Relaxed surfaces of Sc3Cu4Au (P4/mmm)

Miller indices refer to the conventional cell with roughly a = 3.3 Å, c = 11.7 Å. A slab's termination, or an adsorbate's site, needn't be the most stable one. Unless it was free, the lattice is the bulk crystal's, which may come from another functional.

A (110) slab (5 Au, 20 Cu and 15 Sc atoms), relaxed in r2SCAN:
40
Lattice="4.6897 0 0 0 11.6415 0 0 0 24.2793" pbc="T T F"
Sc 2.345 4.102 7.321
Sc 2.345 7.539 7.321
Sc 0 0 7.37
Au 0 5.821 7.549
Cu 2.345 1.417 7.642
Cu 0 2.662 7.614
Cu 0 8.979 7.614
Cu 2.345 10.224 7.642
Au 2.345 5.821 9.629
Cu 0 1.394 9.789
Cu 2.345 2.724 9.79
Sc 0 4.134 9.779
Sc 0 7.507 9.779
Cu 2.345 8.917 9.79
Cu 0 10.248 9.789
Sc 2.345 0 9.858
Sc 0 0 12.14
Cu 2.345 1.504 12.14
Cu 0 2.67 12.14
Sc 2.345 4.177 12.14
Au 0 5.821 12.14
Sc 2.345 7.464 12.14
Cu 0 8.971 12.14
Cu 2.345 10.138 12.14
Sc 2.345 0 14.421
Cu 0 1.394 14.491
Cu 2.345 2.724 14.49
Sc 0 4.134 14.5
Sc 0 7.507 14.5
Cu 2.345 8.917 14.49
Cu 0 10.248 14.491
Au 2.345 5.821 14.65
Cu 2.345 1.417 16.637
Cu 2.345 10.224 16.637
Cu 0 2.662 16.665
Au 0 5.821 16.73
Cu 0 8.979 16.665
Sc 0 0 16.91
Sc 2.345 4.102 16.958
Sc 2.345 7.539 16.958

A (001) slab (1 Au, 4 Cu and 3 Sc atoms), relaxed in r2SCAN with the first 4 atoms held:
8
Lattice="3.3161 0 0 0 3.3161 0 0 0 24.8427" pbc="T T F"
Cu 0 0 10.61
Cu 1.658 1.658 11.829
Sc 0 0 13.271
Cu 1.658 1.658 14.712
Au 0 0 7.607
Sc 1.658 1.658 9.105
Cu 0 0 15.984
Sc 1.658 1.658 17.318

A (111) slab (10 Au, 40 Cu and 30 Sc atoms), relaxed in r2SCAN:
80
Lattice="9.3793 0 0 2.3448 11.8753 0 0 0 26.3933" pbc="T T F"
Au 9.379 6.09 7.589
Sc 2.452 7.437 7.815
Sc 6.926 7.434 7.815
Cu 9.377 8.809 8.207
Cu 4.689 8.814 8.307
Cu 2.335 10.016 8.536
Cu 7.041 10.017 8.532
Sc 4.691 11.485 8.547
Sc 9.375 11.469 8.546
Cu 4.691 0.915 9.056
Cu 9.375 0.895 9.06
Sc 9.38 3.616 9.131
Sc 4.688 3.628 9.208
Cu 2.351 2.139 9.315
Cu 7.026 2.138 9.304
Au 2.367 5.252 9.735
Au 7.012 5.252 9.729
Sc 4.688 6.901 10.064
Sc 9.38 6.932 10.073
Cu 2.353 8.304 10.418
Cu 7.027 8.311 10.411
Cu 4.693 9.613 10.642
Cu 9.379 9.614 10.599
Sc 2.349 10.961 10.974
Sc 7.033 10.969 10.968
Cu 2.345 0.466 11.203
Cu 7.04 0.464 11.187
Cu 4.685 1.788 11.393
Cu 9.39 1.786 11.381
Sc 2.341 3.146 11.745
Sc 7.042 3.136 11.738
Au 9.375 4.709 11.776
Au 4.697 4.7 11.853
Sc 2.342 6.344 12.385
Sc 7.039 6.355 12.372
Cu 4.689 7.871 12.639
Cu 9.382 7.871 12.649
Cu 2.344 8.981 12.92
Cu 7.036 8.989 12.914
Sc 4.691 10.489 13.208
Sc 9.378 10.484 13.185
Cu 4.688 0.108 13.479
Cu 9.38 0.116 13.473
Cu 2.342 1.226 13.744
Cu 7.036 1.226 13.755
Sc 4.685 2.742 14.021
Sc 9.382 2.754 14.008
Au 7.027 4.397 14.541
Au 2.349 4.388 14.617
Sc 9.383 5.951 14.648
Sc 4.682 5.961 14.655
Cu 2.334 7.311 15.012
Cu 7.039 7.309 15
Cu 4.684 8.633 15.206
Cu 9.379 8.632 15.191
Sc 2.34 10.012 15.42
Sc 7.036 10.004 15.425
Cu 4.689 11.358 15.795
Cu 9.376 11.36 15.751
Cu 4.697 0.787 15.982
Cu 9.371 0.793 15.975
Sc 2.344 2.166 16.32
Sc 7.036 2.196 16.329
Au 4.713 3.846 16.664
Au 9.357 3.845 16.659
Cu 4.698 6.959 17.089
Cu 9.373 6.958 17.078
Sc 7.036 5.469 17.185
Sc 2.344 5.481 17.262
Cu 2.349 8.203 17.333
Cu 7.033 8.183 17.337
Sc 4.694 9.504 17.847
Sc 9.378 9.487 17.846
Cu 2.355 10.957 17.857
Cu 7.028 10.956 17.861
Cu 7.035 0.283 18.087
Cu 2.347 0.289 18.186
Sc 4.799 1.663 18.578
Sc 9.272 1.66 18.578
Au 2.345 3.007 18.804

A (113) slab (12 Au, 48 Cu and 36 Sc atoms), relaxed in r2SCAN:
96
Lattice="9.3793 0 0 2.3448 13.6018 0 0 0 26.9413" pbc="T T F"
Au 9.381 5.2 7.723
Cu 2.372 0.689 8.163
Cu 7.001 0.685 8.16
Cu 4.68 9.765 8.168
Cu 9.382 9.784 8.155
Sc 2.416 6.574 8.26
Sc 6.964 6.571 8.261
Sc 9.377 2.377 8.446
Sc 2.349 11.278 8.42
Sc 7.024 11.261 8.426
Sc 4.688 2.378 8.522
Cu 9.38 7.623 9.235
Cu 4.691 7.619 9.258
Au 2.367 3.856 9.397
Au 7.009 3.852 9.395
Cu 4.686 12.261 9.421
Cu 9.376 12.252 9.416
Cu 2.344 8.879 9.584
Cu 7.038 8.872 9.594
Cu 2.344 13.575 9.704
Cu 7.032 13.566 9.694
Sc 4.688 5.227 10.277
Sc 9.378 5.234 10.347
Sc 2.341 1.141 10.583
Sc 7.036 1.134 10.579
Sc 9.381 9.929 10.624
Sc 4.689 9.95 10.636
Cu 2.343 6.595 10.905
Cu 7.034 6.594 10.908
Cu 2.34 11.328 11.063
Cu 7.04 11.313 11.073
Au 9.377 2.594 11.32
Au 4.689 2.58 11.383
Cu 4.689 7.423 11.856
Cu 9.378 7.439 11.87
Cu 4.684 12.217 12.013
Cu 9.385 12.207 12.008
Sc 7.031 4.017 12.248
Sc 2.347 4.02 12.253
Sc 2.348 8.795 12.42
Sc 7.031 8.797 12.427
Sc 2.343 13.546 12.603
Sc 7.035 13.532 12.591
Cu 4.691 5.182 13.179
Cu 9.377 5.177 13.212
Cu 4.687 9.931 13.412
Cu 9.383 9.929 13.406
Au 2.352 1.342 13.475
Au 7.027 1.346 13.467
Cu 2.341 6.361 13.535
Cu 7.038 6.358 13.53
Cu 2.347 11.112 13.729
Cu 7.034 11.107 13.763
Sc 9.381 2.743 14.339
Sc 4.689 2.758 14.351
Sc 4.693 7.492 14.514
Sc 9.376 7.494 14.521
Sc 4.693 12.272 14.693
Sc 9.378 12.269 14.688
Cu 2.339 4.082 14.933
Cu 7.04 4.073 14.928
Cu 2.346 8.851 15.071
Cu 7.035 8.866 15.085
Au 4.69 0.108 15.558
Au 9.381 0.094 15.621
Cu 4.684 4.976 15.868
Cu 9.384 4.962 15.878
Cu 4.69 9.695 16.033
Cu 9.381 9.694 16.036
Sc 7.035 6.339 16.305
Sc 2.343 6.36 16.317
Sc 7.038 1.546 16.359
Sc 2.344 1.554 16.362
Sc 2.346 11.056 16.595
Sc 7.036 11.062 16.664
Cu 4.693 2.724 17.247
Cu 9.38 2.714 17.237
Cu 4.687 7.417 17.347
Cu 9.38 7.41 17.358
Cu 2.348 4.037 17.525
Cu 7.038 4.028 17.52
Au 4.715 12.437 17.546
Au 9.357 12.433 17.544
Cu 2.344 8.666 17.707
Cu 7.033 8.67 17.683
Sc 4.692 0.31 18.42
Sc 9.381 0.311 18.495
Sc 4.7 5.028 18.516
Sc 9.375 5.011 18.521
Sc 4.76 9.718 18.68
Sc 9.308 9.715 18.682
Cu 2.378 2.003 18.781
Cu 7.007 1.998 18.778
Cu 2.343 6.505 18.786
Cu 7.045 6.524 18.773
Au 2.343 11.089 19.218
